Relaxed structures from a DFT study of Mg on Hf's site next to N on O's site in HfO2 (P21/c); at a 3-fold site of O

They can include metastable forms, forms that only their symmetry keeps from distorting, and reference structures, such as a clean host or a free molecule. Many lattices were held, and may come from another functional. Learned potentials proposed many of the starting structures, and made any amorphous part.

A supercell with the defect (31 Hf, 1 Mg, 1 N and 63 O atoms, charge +2, net moment 1 μB), relaxed in r2SCAN:
96
Lattice="1.7293 0 -10.4475 9.3624 0 5.2101 -5.1136 -10.3633 0.0068" pbc="T T T"
O -1.189 -8.766 -9.425
Hf 0.363 -2.44 -9.375
Mg -3.28 -10.321 -9.053
N -1.386 -9.74 -8.559
O -0.756 -6.077 -8.609
O 1.085 -9.001 -7.919
O 1.046 -3.868 -7.943
O 1.599 -6.485 -7.713
O 1.475 -1.378 -7.705
O -1.492 -9.258 -7.272
O 3.381 -4.288 -7.021
Hf 5.084 -5.392 -6.753
Hf -0.024 -5.397 -6.731
Hf 5.206 -0.177 -6.622
Hf 2.238 -7.965 -6.288
Hf 7.284 -2.853 -6.338
Hf 2.172 -2.786 -6.326
O 3.887 -1.599 -6.106
O -1.24 -6.86 -5.985
O 3.941 -6.903 -6.04
O 5.708 -9.07 -5.37
O 5.704 -3.926 -5.351
O 0.669 -9.103 -5.296
O 0.622 -3.918 -5.324
O 6.259 -6.455 -5.109
O 1.104 -6.438 -5.105
O 6.247 -1.254 -5.133
O 1.106 -1.248 -5.102
O -2.091 -8.784 -4.574
O 8.008 -3.477 -4.457
O 2.945 -8.605 -4.387
O 2.935 -3.431 -4.432
Hf -0.45 -7.565 -4.141
Hf 4.676 -7.548 -4.118
Hf -0.461 -2.39 -4.134
Hf 4.652 -2.381 -4.143
Hf -3.352 -10.154 -3.69
Hf 1.798 -10.143 -3.667
Hf 6.871 -4.987 -3.699
Hf 1.745 -4.937 -3.692
O 8.664 -0.805 -3.482
O 3.475 -6.017 -3.434
O 3.463 -0.912 -3.375
O -1.674 -6.157 -3.345
O 0.191 -9.026 -2.714
O 0.157 -3.859 -2.706
O 5.305 -3.831 -2.736
O 5.271 -8.974 -2.632
O 0.683 -6.511 -2.495
O 5.788 -6.478 -2.513
O 0.671 -1.339 -2.521
O 5.806 -1.33 -2.53
O 2.483 -9.532 -1.771
O -2.596 -9.439 -1.822
O 2.499 -4.259 -1.781
O 7.63 -4.309 -1.834
Hf 4.183 -5.393 -1.564
Hf -0.894 -5.443 -1.493
Hf 4.228 -0.199 -1.535
Hf 9.348 -0.213 -1.497
Hf 1.33 -7.993 -1.102
Hf 6.368 -7.921 -1.076
Hf 1.274 -2.755 -1.068
Hf 6.475 -2.8 -1.129
O 3.059 -6.923 -0.828
O 8.175 -1.746 -0.834
O -2.094 -6.953 -0.693
O 2.977 -1.597 -0.672
O -0.247 -9.103 -0.093
O 4.866 -9.094 -0.077
O -0.233 -3.955 -0.096
O 4.862 -3.932 -0.13
O 0.101 -1.329 0.029
O 0.288 -6.426 0.116
O 5.367 -6.448 0.094
O 5.386 -1.271 0.07
O 2.044 -8.617 0.829
O 7.176 -3.493 0.79
O 2.039 -3.318 0.891
Hf 3.891 -2.524 0.963
Hf 3.772 -7.563 1.085
Hf -1.186 -7.48 1.14
Hf 0.89 -10.137 1.502
Hf 6.05 -5.007 1.533
Hf 0.918 -4.923 1.542
O 2.646 -5.995 1.772
O 7.694 -0.886 1.774
O 4.423 -9.048 2.49
O 4.48 -3.889 2.478
O 4.644 -1.326 2.594
O 4.92 -6.562 2.718
O 1.589 -9.544 3.433
O 6.747 -4.366 3.428
Hf 8.441 -0.238 3.663
Hf 5.516 -7.995 4.098
O 7.205 -1.746 4.346

A supercell with the defect (31 Hf, 1 Mg, 1 N and 63 O atoms, charge +2, net moment 1 μB), relaxed in HSE06:
96
Lattice="1.7293 0 -10.4475 9.3624 0 5.2101 -5.1136 -10.3633 0.0068" pbc="T T T"
O -1.177 -8.755 -9.427
Hf 0.356 -2.446 -9.377
Mg -3.289 -10.331 -9.055
N -1.428 -9.696 -8.562
O -0.76 -6.085 -8.594
O 1.057 -3.873 -7.951
O 1.099 -9.008 -7.928
O 1.588 -6.487 -7.704
O 1.461 -1.384 -7.697
O -1.463 -9.226 -7.291
O 3.392 -4.272 -7.038
Hf 5.079 -5.395 -6.754
Hf -0.029 -5.398 -6.731
Hf 5.202 -0.178 -6.614
Hf 2.244 -7.968 -6.288
Hf 7.289 -2.86 -6.338
Hf 2.175 -2.788 -6.326
O 3.875 -1.583 -6.093
O 3.929 -6.886 -6.02
O -1.253 -6.843 -5.966
O 5.716 -9.071 -5.378
O 5.713 -3.925 -5.36
O 0.68 -9.102 -5.302
O 0.633 -3.917 -5.332
O 6.249 -6.458 -5.103
O 1.092 -6.441 -5.098
O 6.233 -1.255 -5.129
O 1.096 -1.25 -5.095
O -2.084 -8.794 -4.586
O 8.019 -3.5 -4.479
O 2.958 -8.624 -4.406
O 2.945 -3.444 -4.447
Hf -0.455 -7.566 -4.14
Hf 4.674 -7.551 -4.117
Hf -0.465 -2.391 -4.135
Hf 4.647 -2.382 -4.143
Hf -3.347 -10.155 -3.69
Hf 1.802 -10.143 -3.666
Hf 6.874 -4.99 -3.699
Hf 1.749 -4.938 -3.693
O 8.653 -0.824 -3.466
O 3.465 -6.035 -3.419
O 3.456 -0.924 -3.361
O -1.68 -6.172 -3.328
O 0.2 -9.029 -2.72
O 0.17 -3.86 -2.714
O 5.316 -3.833 -2.746
O 5.274 -8.975 -2.628
O 0.674 -6.511 -2.488
O 5.779 -6.477 -2.507
O 0.661 -1.338 -2.515
O 5.798 -1.33 -2.526
O 7.643 -4.292 -1.854
O 2.492 -9.518 -1.787
O -2.589 -9.431 -1.831
O 2.508 -4.249 -1.8
Hf 4.177 -5.396 -1.567
Hf -0.895 -5.447 -1.492
Hf 4.224 -0.201 -1.534
Hf 9.344 -0.214 -1.496
Hf 1.334 -7.995 -1.101
Hf 6.368 -7.918 -1.071
Hf 1.278 -2.758 -1.07
Hf 6.481 -2.8 -1.132
O 3.051 -6.909 -0.811
O 8.165 -1.732 -0.817
O -2.096 -6.944 -0.681
O 2.974 -1.592 -0.661
O -0.234 -9.104 -0.099
O 4.876 -9.094 -0.078
O -0.223 -3.957 -0.103
O 4.872 -3.931 -0.141
O 0.087 -1.342 0.029
O 5.36 -6.454 0.101
O 0.282 -6.429 0.124
O 5.38 -1.276 0.073
O 2.057 -8.636 0.811
O 7.187 -3.512 0.77
O 2.054 -3.343 0.867
Hf 3.896 -2.534 0.954
Hf 3.77 -7.565 1.086
Hf -1.187 -7.477 1.146
Hf 0.894 -10.136 1.499
Hf 6.061 -5.011 1.532
Hf 0.922 -4.923 1.542
O 2.635 -6.016 1.793
O 7.681 -0.907 1.792
O 4.436 -9.05 2.485
O 4.496 -3.895 2.467
O 4.615 -1.328 2.593
O 4.912 -6.563 2.727
O 1.604 -9.525 3.412
O 6.761 -4.352 3.41
Hf 8.435 -0.243 3.661
Hf 5.521 -7.995 4.097
O 7.185 -1.728 4.365

A supercell with the defect (31 Hf, 1 Mg, 1 N and 63 O atoms, charge +2, net moment 1 μB), relaxed in PBEsol:
96
Lattice="1.7293 0 -10.4475 9.3624 0 5.2101 -5.1136 -10.3633 0.0068" pbc="T T T"
O -1.165 -8.791 -9.421
Hf 0.363 -2.437 -9.376
Mg -3.271 -10.321 -9.053
O -0.76 -6.08 -8.609
N -1.378 -9.74 -8.531
O 1.088 -9.001 -7.916
O 1.047 -3.87 -7.943
O 1.599 -6.485 -7.712
O 1.469 -1.386 -7.706
O -1.482 -9.236 -7.258
O 3.385 -4.286 -7.024
Hf 5.086 -5.397 -6.753
Hf -0.023 -5.403 -6.732
Hf 5.208 -0.183 -6.626
Hf 2.236 -7.971 -6.288
Hf 7.282 -2.856 -6.34
Hf 2.17 -2.793 -6.326
O 3.885 -1.6 -6.105
O -1.246 -6.853 -5.979
O 3.937 -6.902 -6.037
O 5.71 -9.067 -5.375
O 0.669 -9.104 -5.294
O 0.622 -3.919 -5.324
O 5.705 -3.927 -5.349
O 6.259 -6.455 -5.113
O 1.103 -6.438 -5.106
O 6.248 -1.255 -5.134
O 1.106 -1.247 -5.104
O -2.093 -8.775 -4.569
O 8.01 -3.478 -4.46
O 2.949 -8.606 -4.39
O 2.937 -3.431 -4.432
Hf -0.448 -7.559 -4.139
Hf 4.678 -7.544 -4.118
Hf -0.457 -2.385 -4.134
Hf 4.654 -2.374 -4.145
Hf -3.354 -10.148 -3.692
Hf 1.795 -10.139 -3.669
Hf 6.867 -4.982 -3.701
Hf 1.742 -4.933 -3.693
O 8.663 -0.804 -3.481
O 3.472 -6.019 -3.435
O 3.463 -0.907 -3.379
O -1.678 -6.156 -3.342
O 0.191 -9.025 -2.713
O 0.156 -3.858 -2.704
O 5.306 -3.83 -2.736
O 5.273 -8.97 -2.626
O 0.68 -6.512 -2.497
O 5.787 -6.476 -2.515
O 0.671 -1.34 -2.525
O 5.804 -1.33 -2.533
O 2.484 -9.532 -1.774
O -2.597 -9.442 -1.821
O 2.5 -4.262 -1.786
O 7.633 -4.307 -1.838
Hf 4.183 -5.398 -1.566
Hf -0.895 -5.45 -1.492
Hf 4.229 -0.204 -1.535
Hf 9.349 -0.216 -1.498
Hf 1.325 -7.999 -1.103
Hf 6.362 -7.918 -1.07
Hf 1.27 -2.764 -1.073
Hf 6.473 -2.804 -1.131
O 3.056 -6.924 -0.828
O 8.172 -1.745 -0.832
O -2.096 -6.956 -0.69
O 2.977 -1.604 -0.68
O -0.247 -9.103 -0.092
O 4.866 -9.095 -0.075
O -0.235 -3.957 -0.095
O 4.865 -3.933 -0.131
O 0.103 -1.333 0.023
O 0.289 -6.425 0.114
O 5.362 -6.443 0.091
O 5.383 -1.268 0.067
O 2.046 -8.618 0.825
O 7.177 -3.49 0.787
O 2.042 -3.323 0.883
Hf 3.895 -2.522 0.958
Hf 3.771 -7.558 1.084
Hf -1.183 -7.477 1.143
Hf 0.889 -10.134 1.502
Hf 6.049 -5 1.532
Hf 0.916 -4.919 1.541
O 2.641 -5.998 1.776
O 7.693 -0.886 1.774
O 4.424 -9.047 2.488
O 4.478 -3.891 2.478
O 4.652 -1.332 2.593
O 4.919 -6.563 2.714
O 1.594 -9.542 3.43
O 6.747 -4.365 3.426
Hf 8.443 -0.243 3.661
Hf 5.513 -7.998 4.093
O 7.203 -1.744 4.35

A supercell with the defect (31 Hf, 1 Mg, 1 N and 63 O atoms, charge +2, net moment 1 μB), relaxed in RPBE:
96
Lattice="1.7293 0 -10.4475 9.3624 0 5.2101 -5.1136 -10.3633 0.0068" pbc="T T T"
O -1.189 -8.811 -9.422
Hf 0.375 -2.432 -9.371
Mg -3.264 -10.304 -9.044
N -1.323 -9.81 -8.561
O -0.749 -6.065 -8.637
O 1.071 -8.99 -7.907
O 1.03 -3.863 -7.933
O 1.615 -6.484 -7.722
O 1.498 -1.374 -7.709
O -1.54 -9.33 -7.267
O 3.361 -4.321 -6.985
Hf 5.09 -5.389 -6.752
Hf -0.02 -5.398 -6.733
Hf 5.21 -0.182 -6.628
Hf 2.232 -7.964 -6.287
Hf 2.171 -2.786 -6.323
Hf 7.283 -2.845 -6.334
O 3.965 -6.939 -6.08
O 3.907 -1.63 -6.126
O -1.215 -6.9 -6.024
O 5.699 -9.065 -5.364
O 0.656 -9.109 -5.286
O 0.607 -3.922 -5.313
O 5.693 -3.931 -5.337
O 6.275 -6.451 -5.117
O 1.116 -6.433 -5.112
O 6.269 -1.255 -5.134
O 1.12 -1.245 -5.108
O -2.097 -8.774 -4.563
O 2.92 -8.565 -4.353
O 2.916 -3.405 -4.4
O 7.99 -3.435 -4.416
Hf -0.447 -7.565 -4.143
Hf 4.676 -7.542 -4.119
Hf -0.458 -2.388 -4.131
Hf 4.656 -2.379 -4.142
Hf -3.355 -10.15 -3.689
Hf 1.799 -10.142 -3.667
Hf 6.868 -4.981 -3.698
Hf 1.739 -4.934 -3.687
O 3.493 -5.983 -3.464
O 8.694 -0.763 -3.517
O -1.665 -6.133 -3.374
O 3.476 -0.892 -3.395
O 0.179 -9.021 -2.707
O 0.137 -3.854 -2.694
O 5.289 -3.826 -2.72
O 5.256 -8.966 -2.627
O 0.694 -6.512 -2.502
O 5.799 -6.48 -2.522
O 0.684 -1.34 -2.526
O 5.819 -1.332 -2.535
O -2.604 -9.449 -1.811
O 7.606 -4.344 -1.796
O 2.461 -9.566 -1.736
O 2.479 -4.281 -1.742
Hf 4.186 -5.39 -1.562
Hf -0.895 -5.44 -1.494
Hf 4.232 -0.198 -1.536
Hf 9.351 -0.213 -1.497
Hf 1.326 -7.993 -1.102
Hf 6.368 -7.923 -1.081
Hf 6.468 -2.8 -1.122
Hf 1.268 -2.749 -1.063
O 3.079 -6.955 -0.861
O 8.196 -1.778 -0.867
O -2.085 -6.971 -0.712
O 2.978 -1.602 -0.687
O -0.26 -9.104 -0.086
O 4.854 -9.096 -0.07
O -0.246 -3.954 -0.086
O 4.839 -3.93 -0.114
O 0.123 -1.308 0.029
O 0.299 -6.419 0.108
O 5.381 -6.438 0.083
O 5.391 -1.262 0.068
O 7.153 -3.457 0.826
O 2.018 -8.575 0.869
O 2 -3.254 0.948
Hf 3.874 -2.506 0.976
Hf 3.771 -7.558 1.081
Hf -1.184 -7.482 1.134
Hf 0.887 -10.137 1.508
Hf 6.037 -4.998 1.536
Hf 0.919 -4.917 1.543
O 2.676 -5.946 1.73
O 7.72 -0.844 1.74
O 4.407 -9.042 2.495
O 4.461 -3.876 2.493
O 4.672 -1.325 2.593
O 4.932 -6.563 2.705
O 1.558 -9.586 3.475
O 6.72 -4.396 3.463
Hf 8.445 -0.232 3.668
Hf 5.511 -7.995 4.094
O 7.239 -1.784 4.31
